Relaxed structures from a DFT study of an adatom of H on free-standing monolayer InSe

They can include metastable forms and reference structures, such as a clean host or a free molecule. Learned potentials proposed many of the starting structures, and made any amorphous part.

A slab (HIn72Se72, charge -1), relaxed in rev-vdW-DF2:
145
Lattice="24.2958 0 0 -12.1479 21.0408 0 0 0 21" pbc="T T F"
Se 0 2.226 6.601
Se 4.045 2.335 6.575
Se 8.094 2.342 6.568
Se 12.148 2.339 6.568
Se 16.202 2.343 6.568
Se 20.251 2.335 6.574
Se -2.025 5.839 6.573
Se 2.025 5.838 6.573
Se 6.076 5.838 6.567
Se 10.124 5.845 6.568
Se 14.172 5.845 6.568
Se 18.22 5.839 6.567
Se -4.049 9.352 6.561
Se 0 9.353 6.56
Se 4.05 9.351 6.56
Se 8.1 9.351 6.568
Se 12.148 9.351 6.568
Se 16.196 9.351 6.569
Se -6.074 12.859 6.562
Se -2.026 12.859 6.566
Se 2.025 12.859 6.565
Se 6.075 12.859 6.56
Se 10.13 12.86 6.568
Se 14.167 12.86 6.568
Se -8.105 16.369 6.575
Se -4.049 16.365 6.562
Se 0 16.367 6.566
Se 4.049 16.365 6.561
Se 8.106 16.369 6.574
Se 12.148 16.37 6.576
Se -10.221 19.928 6.605
Se -6.08 19.875 6.575
Se -2.025 19.872 6.562
Se 2.025 19.873 6.561
Se 6.08 19.876 6.574
Se 10.222 19.929 6.606
In -1.954 3.458 7.816
In 1.954 3.457 7.817
In 4.045 7.007 7.85
In 6.071 10.523 7.85
In -10.131 17.62 7.82
In 10.132 17.62 7.819
In -8.177 21.004 7.82
In 8.177 21.005 7.819
In 8.089 -0.001 7.852
In 16.206 -0.001 7.851
In 6.054 3.495 7.861
In 10.117 3.504 7.856
In 14.178 3.504 7.856
In 18.242 3.496 7.86
In -4.045 7.007 7.85
In 0 7.007 7.851
In 8.093 7.01 7.855
In 12.148 7.014 7.856
In 16.203 7.01 7.856
In -6.07 10.523 7.851
In -2.024 10.517 7.851
In 2.024 10.516 7.851
In 10.124 10.527 7.855
In 14.172 10.527 7.856
In -8.102 14.036 7.852
In -4.053 14.031 7.852
In 0 14.028 7.852
In 4.053 14.03 7.851
In 8.103 14.035 7.851
In 12.148 14.051 7.861
In -6.08 17.538 7.855
In -2.029 17.536 7.852
In 2.029 17.536 7.851
In 6.081 17.538 7.853
In 0 21.037 7.851
In 0.002 0.004 8.557
In 4.009 0.017 10.633
In 20.286 0.018 10.632
In 2.019 3.464 10.631
In 22.276 3.465 10.63
In 10.158 17.558 10.632
In 14.137 17.558 10.633
In 6.064 3.501 10.667
In 10.119 3.504 10.661
In 14.177 3.504 10.661
In 18.232 3.502 10.666
In -4.046 7.013 10.653
In 0 7.001 10.656
In 4.046 7.013 10.652
In 8.094 7.011 10.661
In 12.148 7.013 10.662
In 16.202 7.011 10.661
In -6.07 10.523 10.657
In -2.023 10.516 10.658
In 2.023 10.516 10.658
In 6.07 10.523 10.656
In 10.123 10.525 10.661
In 14.173 10.525 10.662
In -8.098 14.031 10.655
In -4.052 14.031 10.659
In 0 14.028 10.658
In 4.053 14.032 10.658
In 8.098 14.031 10.653
In 12.148 14.038 10.667
In -6.085 17.541 10.66
In -2.03 17.535 10.659
In 2.03 17.535 10.659
In 6.085 17.541 10.658
In -4.053 21.039 10.655
In 0 21.036 10.657
In 4.053 21.039 10.654
Se 12.148 2.336 11.946
Se -2.035 5.836 11.923
Se 2.035 5.836 11.923
Se 10.123 5.845 11.95
Se 14.172 5.845 11.95
Se 0 9.348 11.947
Se -4.05 9.353 11.947
Se 4.05 9.353 11.947
Se 8.096 9.352 11.945
Se 12.148 9.351 11.95
Se 16.199 9.352 11.946
Se -6.073 12.857 11.948
Se -2.025 12.858 11.944
Se 2.026 12.858 11.944
Se 6.073 12.857 11.947
Se -8.111 16.361 11.926
Se -4.052 16.367 11.949
Se 0 16.366 11.944
Se 4.052 16.367 11.947
Se 8.111 16.361 11.925
Se -6.077 19.885 11.926
Se -2.023 19.872 11.948
Se 2.023 19.872 11.948
Se 6.077 19.885 11.925
Se 4.047 2.337 11.963
Se 8.099 2.337 11.951
Se 16.197 2.336 11.951
Se 20.249 2.337 11.963
Se 6.073 5.847 11.95
Se 18.223 5.847 11.951
Se 10.121 12.858 11.951
Se 14.174 12.858 11.952
Se 12.148 16.366 11.964
Se 0 2.601 12.146
Se -9.897 19.74 12.148
Se 9.898 19.741 12.145
In 0 0 12.69
H 0 0.005 14.44
